Relaxed crystal structures

InTa3O9 (P21/m), relaxed in r2SCAN+rVV10:
{"group": "P2_1/m", "cell": {"a": 5.107, "b": 7.37, "c": 8.23, "beta": 92.13}, "sites": [["In", "2e", 0.0262, 0.25, 0.4384], ["Ta", "2a", 0, 0, 0], ["Ta", "4f", 0.4733, 0.0084, 0.6966], ["O", "2e", 0.1119, 0.25, 0.9759], ["O", "2e", 0.32, 0.25, 0.6492], ["O", "2e", 0.3982, 0.25, 0.3156], ["O", "4f", 0.1457, 0.5699, 0.7836], ["O", "4f", 0.2552, 0.5531, 0.4703], ["O", "4f", 0.3315, 0.5625, 0.1182]]}

LuTa3O9 (P21/m), relaxed in r2SCAN+rVV10:
{"group": "P2_1/m", "cell": {"a": 5.171, "b": 7.383, "c": 8.188, "beta": 92.52}, "sites": [["Lu", "2e", 0.0321, 0.25, 0.4342], ["Ta", "2a", 0, 0, 0], ["Ta", "4f", 0.4713, 0.0082, 0.6973], ["O", "2e", 0.1086, 0.25, 0.9765], ["O", "2e", 0.3243, 0.25, 0.6509], ["O", "2e", 0.4156, 0.25, 0.3115], ["O", "4f", 0.142, 0.568, 0.7821], ["O", "4f", 0.2555, 0.5466, 0.4663], ["O", "4f", 0.331, 0.5611, 0.1171]]}

Li2Ta4O11 (R-3c), relaxed in r2SCAN+rVV10:
{"group": "R-3c", "cell": {"a": 6.203, "c": 36.498}, "sites": [["Li", "12c", 0, 0, 0.1481], ["Ta", "6b", 0, 0, 0], ["Ta", "18e", 0.3593, 0, 0.25], ["O", "12c", 0, 0, 0.0933], ["O", "18e", 0.7553, 0, 0.25], ["O", "36f", 0.0575, 0.2881, 0.5309]]}

ThTa2O7 (C2/m), relaxed in r2SCAN+rVV10:
{"group": "C2/m", "cell": {"a": 15.403, "b": 3.88, "c": 8.339, "beta": 96.09}, "sites": [["Th", "4i", 0.1869, 0, 0.167], ["Ta", "4i", 0.3913, 0, 0.5197], ["Ta", "4i", 0.4286, 0, 0.1338], ["O", "4i", 0.0853, 0, 0.8893], ["O", "4i", 0.1067, 0, 0.4341], ["O", "4i", 0.302, 0, 0.6641], ["O", "4i", 0.3047, 0, 0.0025], ["O", "4i", 0.3322, 0, 0.3065], ["O", "4i", 0.443, 0, 0.8911], ["O", "4i", 0.4876, 0, 0.3588]]}

ThTa2O7 (Imma), relaxed in r2SCAN+rVV10:
{"group": "Imma", "cell": {"a": 7.369, "b": 7.505, "c": 10.415}, "sites": [["Th", "4b", 0, 0, 0.5], ["Ta", "4a", 0, 0, 0], ["Ta", "4c", 0.25, 0.25, 0.25], ["O", "4e", 0, 0.25, 0.5957], ["O", "4e", 0, 0.25, 0.3203], ["O", "4e", 0, 0.25, 0.9469], ["O", "16j", 0.2003, 0.0656, 0.1207]]}

Ba5Ta4O15 (P-3m1), relaxed in r2SCAN+rVV10:
{"group": "P-3m1", "cell": {"a": 5.78, "c": 11.781}, "sites": [["Ba", "1a", 0, 0, 0], ["Ba", "2d", "1/3", "2/3", 0.2117], ["Ba", "2d", "1/3", "2/3", 0.5687], ["Ta", "2c", 0, 0, 0.3147], ["Ta", "2d", "1/3", "2/3", 0.8958], ["O", "3e", 0.5, 0, 0], ["O", "6i", 0.164, 0.836, 0.387], ["O", "6i", 0.1685, 0.8315, 0.8086]]}
